Relaxed surfaces of Cs3As10Ga13 (R-3)

Miller indices refer to the conventional cell with roughly a = 15.3 Å, c = 18.7 Å. A slab's termination, or an adsorbate's site, needn't be the most stable one. Unless it was free, the lattice is the bulk crystal's, which may come from another functional.

A (11-20) slab (40 As, 12 Cs and 52 Ga atoms), relaxed in r2SCAN+rVV10:
104
Lattice="10.7739 0 0 -0.0016 15.236 0 0 0 31.592" pbc="T T F"
As 2.573 3.706 8.127
Cs 2.634 11.323 8.161
As 3.041 15.181 8.934
As 2.073 7.659 9.045
As 8.659 7.646 9.064
As 7.087 14.886 9.288
Cs 10.436 1.78 9.372
Ga 10.746 8.804 9.435
Ga 3.68 2.269 9.611
Ga 1.495 5.292 9.566
Cs 5.408 5.723 9.607
Ga 4.92 14.007 9.79
Ga 9.854 5.758 9.929
As 10.64 13.298 9.906
Ga 6.222 1.757 9.987
As 5.377 9.486 10.098
Ga 10.712 10.964 10.653
Ga 5.443 11.729 10.876
Ga 1.855 14.38 10.963
Ga 3.239 8.508 11.055
Ga 7.434 8.48 11.061
Ga 8.698 14.22 11.075
Ga 7.377 2.829 11.957
As 1.974 4.813 12.013
As 8.781 4.837 11.988
As 1.985 10.475 11.998
Ga 3.245 12.615 11.986
As 3.338 2.828 12.057
As 8.776 10.357 12.089
As 7.44 12.343 12.13
Ga 8.714 0.879 12.731
Ga 1.951 0.907 12.789
Ga 3.33 6.726 12.857
Ga 7.422 6.713 12.857
Ga 5.417 3.257 13.363
Ga 10.741 4.391 13.437
Cs 10.735 13.324 13.839
As 10.726 1.912 13.885
As 5.363 5.72 13.919
Cs 5.376 9.471 13.891
Ga 1.262 9.965 14.3
Ga 4.176 12.89 14.266
Ga 9.514 9.936 14.402
Ga 6.678 12.876 14.425
As 3.377 15.232 14.725
As 7.405 0.016 14.76
As 1.993 7.614 14.812
As 8.752 7.591 14.841
Ga 5.378 1.466 15.183
Ga 10.766 6.155 15.246
As 2.688 11.46 15.737
Cs 2.699 3.808 15.788
Cs 8.074 3.81 15.804
As 8.083 11.394 15.855
Ga 0.007 1.463 16.346
Ga 5.395 6.152 16.409
As 2.021 0.027 16.751
As 8.78 0.004 16.78
As 3.368 7.602 16.832
As 7.395 7.622 16.868
Ga 4.094 9.978 17.167
Ga 1.257 12.918 17.19
Ga 6.595 9.964 17.327
Ga 9.509 12.889 17.292
As 5.41 1.898 17.673
As 0.047 5.706 17.707
Cs 5.395 13.383 17.701
Cs 0.036 9.53 17.753
Ga 0.032 3.227 18.155
Ga 5.356 4.361 18.229
Ga 3.351 0.905 18.735
Ga 7.443 0.892 18.735
Ga 8.822 6.711 18.803
Ga 2.06 6.739 18.861
As 7.435 4.79 19.535
As 3.332 10.511 19.462
As 1.996 12.497 19.503
As 1.992 2.781 19.604
As 8.799 2.805 19.579
Ga 3.396 4.789 19.635
Ga 7.526 10.239 19.606
As 8.786 12.379 19.594
Ga 2.073 8.634 20.518
Ga 7.532 14.346 20.537
Ga 3.338 14.374 20.531
Ga 8.917 8.474 20.629
Ga 5.328 11.125 20.716
Ga 0.059 11.89 20.939
As 5.394 13.368 21.494
Ga 4.551 5.861 21.605
Ga 0.919 1.86 21.663
As 0.131 9.556 21.686
Ga 5.851 8.847 21.802
Cs 5.365 1.895 21.985
Ga 9.278 2.326 22.026
Ga 7.093 5.349 21.981
Cs 0.337 5.838 22.22
Ga 0.025 14.05 22.157
As 3.684 7.968 22.304
As 2.112 15.208 22.528
As 8.698 15.195 22.547
As 7.73 7.673 22.658
Cs 8.137 11.531 23.431
As 8.2 3.912 23.465

A (01-12) slab (40 As, 12 Cs and 52 Ga atoms), relaxed in r2SCAN+rVV10:
104
Lattice="10.7739 0 0 0 15.2372 0 0 0 31.6504" pbc="T T F"
Cs 2.598 3.716 8.142
As 7.988 11.445 8.054
As 2.96 7.624 8.848
As 8.586 0.067 9.048
As 1.993 0.116 9.067
Cs 5.186 13.51 9.412
Ga 10.637 1.216 9.458
Ga 9.163 12.96 9.538
Ga 6.854 10.151 9.579
Ga 4.739 6.318 9.759
Cs 10.747 9.609 9.77
Ga 0.842 13.368 9.786
As 5.326 1.884 10.01
As 10.68 5.726 9.973
Ga 4.509 9.122 10.043
Ga 6.742 7.715 10.277
Ga 10.655 3.38 10.668
Ga 5.367 4.151 10.802
Ga 7.387 0.884 11.037
Ga 1.903 6.809 11.039
Ga 3.277 0.927 11.068
Ga 8.792 6.685 11.186
As 2.02 12.374 11.889
As 1.941 2.852 12.032
As 3.46 10.328 12.036
As 7.397 10.463 12.034
As 8.794 12.438 11.993
As 8.701 2.798 12.075
As 3.327 4.844 12.114
As 7.378 4.816 12.094
Ga 3.328 14.314 12.796
Ga 7.435 14.358 12.846
Ga 2.076 8.483 12.936
Ga 8.723 8.533 12.958
Ga 0.039 11.992 13.41
Ga 5.421 10.864 13.514
Cs 5.364 1.86 13.897
Cs 0.066 5.726 13.935
As 0.008 9.543 13.94
As 5.362 13.327 13.868
Ga 1.249 2.341 14.371
Ga 9.501 2.306 14.365
Ga 6.614 5.263 14.415
Ga 4.078 5.356 14.443
Ga 3.401 7.655 14.843
As 2.005 15.218 14.776
As 8.787 15.211 14.785
As 7.377 7.639 14.876
Ga 10.768 13.792 15.19
Ga 5.345 9.043 15.291
As 2.679 3.788 15.827
As 8.099 3.831 15.823
Cs 2.692 11.388 15.806
Cs 8.086 11.468 15.844
Ga 5.433 13.813 16.359
Ga 0.01 9.063 16.46
As 3.401 15.217 16.774
Ga 7.377 15.2 16.807
As 1.991 7.645 16.865
As 8.773 7.638 16.875
Ga 6.7 2.262 17.207
Ga 4.164 2.356 17.236
Ga 1.277 5.313 17.285
Ga 9.529 5.278 17.279
Cs 10.712 1.893 17.715
As 10.77 13.313 17.71
Cs 5.414 5.759 17.753
As 5.416 9.529 17.783
Ga 5.357 11.992 18.136
Ga 10.739 10.864 18.24
Ga 2.055 14.322 18.693
Ga 8.702 14.372 18.715
Ga 3.343 8.498 18.805
Ga 7.45 8.542 18.854
As 7.451 2.774 19.536
As 3.4 2.802 19.557
As 2.077 4.82 19.575
As 8.837 4.767 19.619
As 3.381 12.393 19.617
As 7.318 12.528 19.615
As 1.984 10.417 19.657
As 8.758 10.481 19.761
Ga 1.986 0.934 20.464
Ga 8.875 0.809 20.611
Ga 3.391 6.734 20.614
Ga 7.501 6.691 20.582
Ga 5.411 3.468 20.848
Ga 0.123 4.239 20.982
Ga 4.036 15.141 21.374
As 5.452 5.734 21.64
Ga 6.269 13.734 21.607
As 0.098 1.893 21.678
Ga 6.039 1.301 21.891
Ga 9.936 9.488 21.865
Cs 0.031 13.246 21.881
Ga 1.615 9.896 22.113
Ga 3.924 12.705 22.071
Ga 0.141 6.403 22.193
Cs 5.592 9.346 22.238
As 8.785 7.503 22.583
As 2.192 7.552 22.602
As 7.818 15.232 22.803
Cs 8.18 3.903 23.508
As 2.79 11.411 23.596

A (12-32) slab (60 As, 18 Cs and 78 Ga atoms), relaxed in r2SCAN+rVV10 with the first 64 atoms held:
156
Lattice="15.236 0 0 -0.0012 18.6614 0 0 0 30.3076" pbc="T T F"
Ga 2.336 8.84 12.639
Ga 12.885 18.201 12.588
As 3.797 10.888 12.937
As 15.227 12.108 12.94
As 0.006 0.332 12.969
Cs 3.791 1.52 12.955
As 11.437 1.552 12.973
As 0.002 2.766 12.958
As 15.232 9.674 12.951
Cs 11.443 10.92 12.954
Ga 12.898 3.601 13.27
Ga 2.348 12.901 13.321
Ga 11.985 14.36 13.71
Ga 3.215 5.05 13.796
As 5.704 4.647 14.047
Cs 9.513 4.662 14.017
As 7.622 1.152 14.097
Ga 8.5 8.102 14.13
As 7.601 10.479 14.108
Cs 5.675 14.008 14.055
As 9.5 13.995 14.057
Ga 6.721 17.477 14.156
As 2.788 7.359 14.565
As 12.417 7.375 14.585
Ga 2.819 16.702 14.583
As 12.416 16.685 14.574
Ga 1.466 3.572 14.832
Ga 13.742 12.922 14.836
Ga 9.977 1.195 14.967
Ga 5.237 10.439 14.974
Ga 8.503 16.008 15.147
Ga 0.969 18.163 15.141
Ga 6.646 6.718 15.166
Ga 14.348 8.873 15.16
Ga 12.875 5.025 15.341
Ga 2.377 14.442 15.334
Ga 6.15 2.648 15.475
Ga 9.108 11.96 15.472
Ga 4.796 8.179 15.725
As 10.435 8.196 15.734
As 4.827 17.522 15.743
As 10.434 17.506 15.723
As 15.23 5.068 16.211
Ga 0.894 7.404 16.151
As 0.014 14.402 16.2
Ga 14.351 16.779 16.178
As 1.912 1.573 16.261
Cs 13.338 1.558 16.291
Cs 1.939 10.873 16.252
As 13.351 10.886 16.251
Ga 4.401 1.17 16.511
Ga 10.866 10.521 16.598
Ga 9.954 2.619 17.038
Ga 5.267 11.98 16.987
As 7.614 3.454 17.349
As 11.415 4.668 17.335
As 7.609 5.888 17.339
Cs 3.825 4.699 17.352
As 7.623 12.773 17.367
As 3.817 13.993 17.371
Cs 11.408 13.961 17.354
As 7.619 15.207 17.357
Ga 9.966 6.68 17.719
Ga 5.279 16.042 17.668
Cs 11.41 7.669 8.286
As 7.705 6.614 8.374
As 7.634 9.068 8.412
As 3.754 7.918 8.591
Ga 5.391 6.222 8.829
Ga 5.407 9.574 9.244
Cs 1.735 10.936 9.377
Cs 13.51 1.534 9.484
As 13.248 10.791 9.546
As 1.929 1.559 9.572
As 15.223 7.464 9.552
As 0.035 16.786 9.583
Ga 4.375 1.662 9.653
Ga 6.619 0.157 9.841
Ga 10.867 11.323 9.79
As 10.268 13.662 9.932
Ga 10.461 4.373 9.96
As 4.676 13.637 9.996
As 4.802 4.219 10.149
Ga 0.554 14.505 10.155
Ga 14.691 5.29 10.333
Ga 8.977 9.745 10.375
Ga 8.503 5.799 10.605
Ga 2.272 7.46 10.551
Ga 1.087 3.489 10.778
Ga 14.068 12.772 10.751
Ga 13.24 16.474 10.791
Ga 5.214 11.408 10.946
Ga 13.782 8.844 11.025
Ga 6.49 14.925 11.038
Ga 1.52 18.188 10.995
Ga 9.908 2.353 11.18
Ga 12.216 14.321 11.233
As 2.876 5.107 11.335
As 12.433 5.068 11.321
As 2.81 14.419 11.376
Cs 9.551 17.103 11.59
Ga 6.746 4.284 11.745
Ga 8.569 13.583 11.694
As 7.566 1.87 11.757
As 9.51 7.773 11.833
As 7.589 11.288 11.813
As 5.73 17.147 11.814
Ga 12.006 7.404 12.08
Cs 5.68 7.802 12.082
Ga 3.266 16.75 12.127
Ga 4.348 8.131 18.181
Cs 1.935 17.079 18.226
Ga 10.845 17.477 18.227
As 1.884 7.735 18.494
As 0.025 13.593 18.495
As 13.341 17.108 18.475
Ga 0.87 1.936 18.562
As 0.049 4.35 18.55
Ga 14.281 11.298 18.614
Cs 13.299 7.778 18.717
As 4.804 10.462 18.931
As 4.739 1.113 18.972
As 10.419 1.152 18.986
Ga 12.943 3.867 19.127
Ga 10.634 10.56 19.074
Ga 6.095 6.693 19.312
Ga 1.124 9.956 19.27
Ga 9.068 16.037 19.282
Ga 2.401 13.473 19.361
Ga 6.529 2.731 19.529
Ga 9.61 8.407 19.516
Ga 8.783 12.109 19.556
Ga 14.349 0.421 19.703
Ga 5.343 17.422 19.756
Ga 13.874 15.136 19.933
Ga 8.161 0.929 19.975
As 2.813 2.001 20.159
Ga 7.06 10.376 20.153
Ga 12.39 1.847 20.348
As 2.939 11.244 20.311
As 12.582 11.219 20.376
Ga 0.996 6.062 20.467
Ga 11.984 13.558 20.517
Ga 3.241 4.557 20.655
As 5.687 4.661 20.736
As 7.579 8.095 20.724
Cs 9.342 4.685 20.823
As 9.602 14.09 20.762
As 7.627 17.417 20.755
Cs 5.879 13.945 20.931
Ga 2.207 15.307 21.063
Ga 2.223 18.659 21.479
As 3.86 16.963 21.717
As 15.217 15.813 21.895
As 15.145 18.267 21.933
Cs 11.441 17.212 22.021

A (01-12) slab (40 As, 12 Cs and 52 Ga atoms), relaxed in r2SCAN+rVV10:
104
Lattice="10.7739 0 0 0 15.2372 0 0 0 31.6369" pbc="T T F"
As 7.983 3.806 8.06
Cs 7.951 11.354 8.228
As 2.944 0.04 8.822
As 8.613 7.702 9.049
As 2.016 7.72 9.059
Cs 5.196 5.873 9.423
Ga 10.7 8.84 9.441
Ga 9.177 5.335 9.519
Ga 6.863 2.495 9.588
Ga 4.658 13.849 9.638
Cs 10.762 2.017 9.781
Ga 0.85 5.761 9.8
As 5.336 9.489 10.027
As 10.662 13.355 9.957
Ga 4.504 1.468 10.076
Ga 6.64 0.038 10.325
Ga 10.74 11.004 10.654
Ga 5.295 11.746 10.837
Ga 3.276 8.534 11.05
Ga 1.896 14.448 10.999
Ga 7.401 8.502 11.055
Ga 8.762 14.318 11.168
As 2.02 4.753 11.893
As 3.463 2.71 12.04
As 7.4 2.856 12.03
As 8.8 4.827 11.984
As 1.962 10.463 12.036
As 8.729 10.43 12.052
As 7.363 12.426 12.074
As 3.304 12.482 12.114
Ga 3.337 6.696 12.789
Ga 2.072 0.862 12.926
Ga 8.71 0.921 12.947
Ga 7.451 6.738 12.852
Ga 0.038 4.372 13.409
Ga 5.427 3.249 13.511
As 0.002 1.92 13.929
As 5.37 5.712 13.865
Cs 5.369 9.471 13.9
Cs 0.054 13.346 13.916
Ga 9.506 9.926 14.357
Ga 1.252 9.961 14.367
Ga 6.609 12.879 14.404
Ga 4.077 12.975 14.441
Ga 3.394 0.032 14.831
As 2.01 7.6 14.769
As 8.795 7.597 14.786
As 7.372 0.017 14.868
Ga -0.001 6.175 15.188
Ga 5.34 1.422 15.281
Cs 2.692 3.767 15.793
Cs 8.084 3.851 15.844
As 2.679 11.407 15.827
As 8.098 11.449 15.809
Ga 0.003 1.444 16.449
Ga 5.436 6.197 16.356
As 3.405 7.602 16.769
Ga 7.382 7.587 16.806
As 1.981 0.022 16.851
As 8.767 0.019 16.868
Ga 6.699 9.88 17.196
Ga 4.167 9.977 17.233
Ga 1.27 12.929 17.28
Ga 9.524 12.894 17.27
As 0 5.699 17.708
Cs 10.723 9.51 17.721
Cs 5.408 13.385 17.737
As 5.406 1.906 17.772
Ga 5.35 4.37 18.125
Ga 10.739 3.247 18.228
Ga 2.067 6.698 18.69
Ga 8.704 6.757 18.711
Ga 3.325 0.88 18.785
Ga 7.44 0.923 18.848
As 7.472 10.374 19.522
As 3.376 4.762 19.607
As 7.314 4.908 19.597
As 3.413 10.43 19.563
As 2.047 12.425 19.585
As 8.814 12.393 19.601
As 1.977 2.791 19.653
As 8.756 2.865 19.744
Ga 2.014 8.538 20.469
Ga 8.881 8.408 20.638
Ga 7.501 14.322 20.587
Ga 3.376 14.354 20.582
Ga 5.482 11.109 20.8
Ga 0.036 11.851 20.983
Ga 4.136 7.581 21.312
Ga 6.273 6.15 21.561
As 5.44 13.367 21.61
As 0.115 9.501 21.68
Ga 9.926 1.858 21.837
Cs 0.014 5.602 21.856
Ga 3.914 5.124 22.049
Ga 6.119 9.007 21.999
Ga 1.599 2.283 22.118
Cs 5.58 1.746 22.214
Ga 0.077 14.016 22.196
As 8.76 15.136 22.578
As 2.163 15.153 22.588
As 7.832 7.579 22.815
Cs 2.825 11.502 23.409
As 2.794 3.813 23.577

A (10-11) slab (20 As, 6 Cs and 26 Ga atoms), relaxed in r2SCAN+rVV10 with the first 20 atoms held:
52
Lattice="10.7739 0 0 0.0008 10.7739 0 0 0 25.9939" pbc="T T F"
Cs 0.033 5.394 10.935
As 5.389 0.016 10.968
Ga 6.619 5.368 11.602
Ga 4.086 5.457 11.555
As 1.995 1.997 11.657
As 8.783 1.993 11.65
As 1.974 8.801 11.676
As 8.777 8.782 11.654
Ga 7.442 0.004 12.39
Ga 3.295 10.762 12.393
As 8.095 5.388 13.632
Ga 9.517 7.44 13.644
Ga 1.256 7.479 13.636
Cs 5.38 8.06 13.616
Cs 5.396 2.712 13.68
Ga 1.259 3.332 13.652
Ga 9.52 3.293 13.66
As 2.682 5.385 13.664
Ga 7.481 0.011 14.903
Ga 3.335 10.769 14.906
Ga 8.326 6.888 7.642
Cs 8.122 10.663 8.01
Cs 2.637 10.68 8.082
As 10.708 2.607 8.19
As 10.645 8.045 8.188
Ga 1.775 4.142 8.388
Ga 8.918 4.389 8.384
Ga 1.797 6.678 8.398
Ga 5.402 2.022 9.133
Ga 5.363 8.535 10.03
As 3.373 3.394 10.209
As 7.392 3.402 10.225
Ga 3.306 7.349 10.164
As 7.463 7.332 10.198
Ga 10.772 1.238 10.289
Ga 0.005 9.457 10.293
As 2.027 1.983 15.596
As 8.856 1.957 15.637
As 1.959 8.788 15.655
As 8.867 8.811 15.656
Ga 4.13 5.382 15.766
Ga 6.716 5.513 15.752
As 5.376 10.764 16.26
Ga 0.073 0.669 16.594
Cs 0.07 5.403 16.783
Ga 7.363 3.403 16.865
As 3.28 7.338 17.134
As 7.518 7.403 17.138
Ga 5.38 8.473 17.087
As 3.275 3.375 17.152
Ga 5.332 2.152 17.45
Ga 0.024 9.07 17.47

A (10-10) slab (60 As, 18 Cs and 78 Ga atoms), relaxed in r2SCAN+rVV10 with the first 64 atoms held:
156
Lattice="15.2372 0 0 0 18.6595 0 0 0 30.1966" pbc="T T F"
Ga 9.897 5.804 12.589
Ga 5.298 15.072 12.574
Ga 7.619 6.564 12.899
Cs 3.838 7.75 12.893
As 11.44 7.791 12.904
As 7.619 9.024 12.899
As 7.619 15.856 12.899
As 3.797 17.088 12.894
Cs 11.399 17.13 12.905
Ga 7.619 18.315 12.899
Ga 5.34 0.416 13.209
Ga 9.939 9.807 13.224
Ga 4.372 11.239 13.742
Ga 10.851 1.902 13.775
Cs 1.896 1.53 14.026
As 13.33 1.571 13.985
As 0.002 7.367 14.039
As 1.915 10.869 13.99
Cs 13.352 10.91 14.02
Ga 0.893 5.02 14.064
Ga 14.379 14.342 14.06
As 15.228 16.71 14.056
As 4.816 4.27 14.527
As 10.43 4.27 14.512
As 4.796 13.587 14.527
As 10.439 13.587 14.53
Ga 9.027 0.416 14.717
Ga 6.177 9.807 14.746
Ga 12.883 7.42 14.908
Ga 2.375 16.757 14.936
Ga 6.748 5.804 15.028
Ga 14.358 3.587 15.125
Ga 8.498 15.072 15.071
Ga 0.871 12.855 15.169
Ga 5.244 1.902 15.261
Ga 9.972 11.239 15.289
Ga 1.442 8.852 15.45
Ga 13.829 18.244 15.479
As 2.823 5.073 15.67
As 12.416 5.073 15.667
As 2.803 14.39 15.669
As 12.426 14.39 15.685
As 7.627 1.95 16.14
Ga 8.476 4.318 16.137
Ga 6.726 13.64 16.132
Cs 9.504 7.75 16.176
As 5.704 7.791 16.206
As 7.617 11.292 16.157
Cs 5.723 17.13 16.17
As 9.525 17.088 16.211
Ga 12.004 16.757 16.422
Ga 3.246 7.42 16.454
Ga 12.916 8.852 16.973
Ga 2.279 18.244 16.987
Ga 0 0.344 17.298
Cs 11.456 1.53 17.292
As 3.822 1.571 17.302
As 0 2.804 17.298
As 0 9.636 17.298
Cs 3.781 10.91 17.303
As 11.415 10.869 17.293
Ga 0 12.095 17.298
Ga 2.321 3.587 17.622
Ga 12.958 12.855 17.608
Cs 11.299 13.875 8.318
As 15.164 15.415 8.271
Ga 2.38 12.33 8.512
As 3.939 14.123 8.529
Ga 0.067 13.062 8.687
Ga 2.193 15.717 9.135
Cs 5.882 17.16 9.396
As 7.563 4.258 9.52
As 5.693 7.745 9.473
Cs 9.293 7.679 9.471
As 7.665 13.649 9.5
As 9.601 17.001 9.481
Ga 3.284 7.882 9.589
Ga 11.929 17.543 9.719
Ga 1.045 6.365 9.755
As 2.889 1.147 9.933
As 12.324 10.482 9.906
As 12.461 1.282 9.954
Ga 7.03 1.97 10.027
As 2.85 10.454 10.085
Ga 8.174 11.435 10.175
Ga 13.84 16.002 10.266
Ga 5.384 13.663 10.502
Ga 14.262 11.958 10.622
Ga 6.536 9.668 10.72
Ga 8.678 0.227 10.759
Ga 9.569 4.112 10.784
Ga 2.359 17.567 10.902
Ga 1.101 2.443 10.983
Ga 6.217 5.793 11.005
Ga 9.049 15.036 11.019
As 10.492 1.842 11.287
As 4.778 1.924 11.287
Ga 13.04 8.669 11.306
As 4.773 11.314 11.285
As 10.463 11.295 11.294
Cs 13.314 4.66 11.591
Ga 14.243 1.146 11.673
As 0.124 8.109 11.689
Ga 0.898 10.548 11.682
As 15.227 17.49 11.747
As 1.89 4.665 11.762
As 13.33 14.001 11.783
Ga 4.385 4.321 11.93
Ga 10.873 13.655 12.046
Cs 1.984 13.986 12.028
Cs 5.635 4.674 18.169
Ga 11.983 5.004 18.151
Ga 3.234 14.338 18.266
As 7.628 1.17 18.45
As 9.525 4.658 18.414
As 5.728 13.994 18.435
Ga 6.72 8.111 18.514
As 7.494 10.551 18.507
Ga 8.612 17.514 18.524
Cs 9.542 13.999 18.605
As 2.845 7.345 18.911
As 12.392 7.364 18.903
Ga 9.816 9.99 18.89
As 2.84 16.735 18.909
As 12.364 16.817 18.91
Ga 13.807 3.623 19.178
Ga 1.402 12.867 19.192
Ga 6.517 16.217 19.214
Ga 5.26 1.092 19.295
Ga 13.287 14.548 19.412
Ga 14.178 18.433 19.438
Ga 1.083 8.991 19.476
Ga 8.594 6.701 19.574
Ga 2.235 4.997 19.695
Ga 9.016 2.657 19.931
Ga 14.681 7.225 20.021
As 4.768 8.205 20.111
Ga 0.589 16.69 20.169
As 10.394 17.378 20.242
As 10.532 8.177 20.291
As 4.729 17.512 20.263
Ga 6.573 12.295 20.441
Ga 10.927 1.117 20.477
Ga 4.334 10.777 20.608
As 13.255 1.659 20.716
As 15.191 5.011 20.696
As 1.926 10.914 20.724
Cs 13.562 10.981 20.726
As 0.056 14.401 20.677
Cs 1.737 1.499 20.801
Ga 5.425 2.942 21.062
Ga 7.551 5.598 21.51
As 3.679 4.536 21.667
Ga 5.239 6.33 21.684
As 7.691 3.245 21.925
Cs 11.557 4.785 21.879

A (2-1-13) slab (60 As, 18 Cs and 78 Ga atoms), relaxed in r2SCAN+rVV10 with the first 61 atoms held:
156
Lattice="10.7739 0 0 -0.0008 24.0919 0 0 0 30.5342" pbc="T T F"
Cs 0.029 14.475 12.379
Ga 2.09 17.382 12.385
Ga 8.725 17.398 12.473
As 3.384 19.52 12.689
As 7.37 19.535 12.708
Ga 1.255 11.122 13.008
Ga 9.516 11.098 13.04
As 1.995 8.743 13.318
As 8.799 8.753 13.345
Ga 10.759 7.251 13.396
Cs 2.71 4.796 13.607
Cs 8.058 4.839 13.557
Cs 5.392 10.82 13.55
Cs 5.376 22.906 13.614
As 1.97 0.881 13.819
As 8.773 0.891 13.846
Ga 0.009 2.384 13.768
Ga 1.251 22.628 14.124
Ga 9.512 22.604 14.156
As 3.397 14.191 14.456
As 7.383 14.206 14.475
Ga 2.043 16.329 14.691
As 5.382 7.231 14.807
Ga 8.677 16.344 14.778
Cs 10.738 19.251 14.785
Ga 5.313 2.716 14.872
As 1.99 12.31 15.095
As 8.779 12.314 15.101
Ga 6.686 19.777 15.118
Ga 4.152 19.859 15.06
Ga 3.33 8.508 15.432
Ga 7.477 8.518 15.419
Ga 10.766 6.092 15.626
Ga 3.389 1.516 15.724
As 7.361 1.525 15.723
As 10.755 3.62 15.98
Ga 5.402 5.003 15.963
Ga 5.366 14.268 16.019
As 0.013 15.651 16.002
As 2.677 21.666 15.985
As 8.09 21.697 15.997
As 3.407 17.746 16.259
Ga 7.378 17.755 16.258
Ga 0.001 13.179 16.356
Ga 7.438 10.763 16.55
Ga 3.29 10.753 16.562
As 1.988 6.957 16.881
As 8.777 6.961 16.887
Ga 6.614 23.504 16.922
Ga 4.081 23.585 16.864
Ga 5.454 16.555 17.11
Cs 0.029 0.019 17.197
Ga 2.09 2.927 17.204
As 5.385 12.04 17.175
Ga 8.725 2.942 17.291
As 3.384 5.064 17.507
As 7.37 5.08 17.526
Ga 1.254 20.759 17.826
Ga 9.515 20.735 17.858
As 1.994 18.379 18.136
As 8.798 18.39 18.163
As 2.197 23.07 8.298
As 8.564 23.078 8.307
Cs 5.379 1.333 8.456
Cs 5.308 13.543 8.532
Ga 1.181 1.115 8.691
Ga 9.59 1.112 8.716
As 1.974 15.323 8.728
Cs 2.696 19.304 8.761
Cs 8.029 19.363 8.762
Ga 9.186 12.843 8.859
As 8.529 15.421 8.871
Ga 10.768 22.259 8.991
Ga 10.681 16.39 9.327
As 3.444 4.501 9.435
As 7.311 4.455 9.419
Ga 3.828 10.18 9.497
Ga 0.951 13.183 9.526
Cs 10.741 9.556 9.805
As 5.38 21.684 9.856
As 2.045 2.69 10.34
Ga 8.391 6.424 10.306
As 8.724 2.688 10.357
Ga 2.242 6.31 10.438
Ga 6.409 10.357 10.364
Ga 5.255 17.234 10.423
Ga 3.36 22.955 10.538
Ga 7.399 22.956 10.545
Ga 3.25 15.889 10.754
Ga 10.759 20.624 10.906
As 7.353 15.987 10.961
Ga 5.386 4.619 11.084
As 2.655 12.015 11.097
As 10.736 5.955 11.234
As 8.119 12.073 11.154
As 10.748 18.112 11.177
Ga 5.399 19.639 11.197
As 3.426 8.212 11.389
Ga 7.339 8.307 11.375
Ga 10.772 3.481 11.536
Ga 3.321 1.093 11.742
Ga 7.408 1.104 11.734
Ga 4.062 13.917 11.994
Ga 6.618 13.849 12.089
As 2.016 21.431 12.077
As 8.739 21.442 12.088
Ga 5.472 6.911 12.243
As 5.381 2.416 12.345
Ga 10.755 16.899 18.222
Cs 5.403 20.354 18.22
Cs 5.349 8.289 18.252
Cs 8.05 14.58 18.319
Cs 2.71 14.559 18.399
As 1.961 10.517 18.647
As 8.796 10.525 18.645
Ga 0.016 12.026 18.552
Ga 1.297 8.143 18.989
Ga 9.536 8.139 18.981
As 3.402 23.754 19.262
As 7.346 23.79 19.313
Ga 2.09 1.867 19.519
Ga 8.769 1.774 19.58
As 5.385 16.832 19.619
Ga 5.318 12.387 19.713
As 2.048 21.858 19.939
As 8.684 21.864 19.942
Ga 4.14 5.326 19.964
Ga 6.659 5.477 20.017
Cs 0.018 4.801 20.061
Ga 3.263 17.94 20.311
Ga 7.55 17.94 20.3
As 7.387 11.13 20.534
Ga 10.755 15.87 20.509
Ga 3.377 11.124 20.573
Ga 10.75 23.012 20.612
As 0.023 13.358 20.663
As 0.038 1.241 20.844
Ga 7.245 3.236 20.78
As 2.648 7.148 20.845
As 8.178 7.251 20.865
Ga 5.369 14.68 20.896
Ga 5.328 23.702 20.884
As 3.258 3.319 21.133
Ga 7.113 20.248 21.18
Ga 3.648 20.265 21.15
Ga 5.196 2.01 21.415
Ga 4.043 8.996 21.409
Ga 6.552 8.88 21.451
Ga 8.553 13.073 21.514
Ga 2.303 12.976 21.645
As 1.886 16.71 21.891
As 8.841 16.654 21.92
Cs 0.059 9.675 22.112
As 5.374 21.598 22.163
As 7.324 14.824 22.494
As 3.403 14.895 22.478
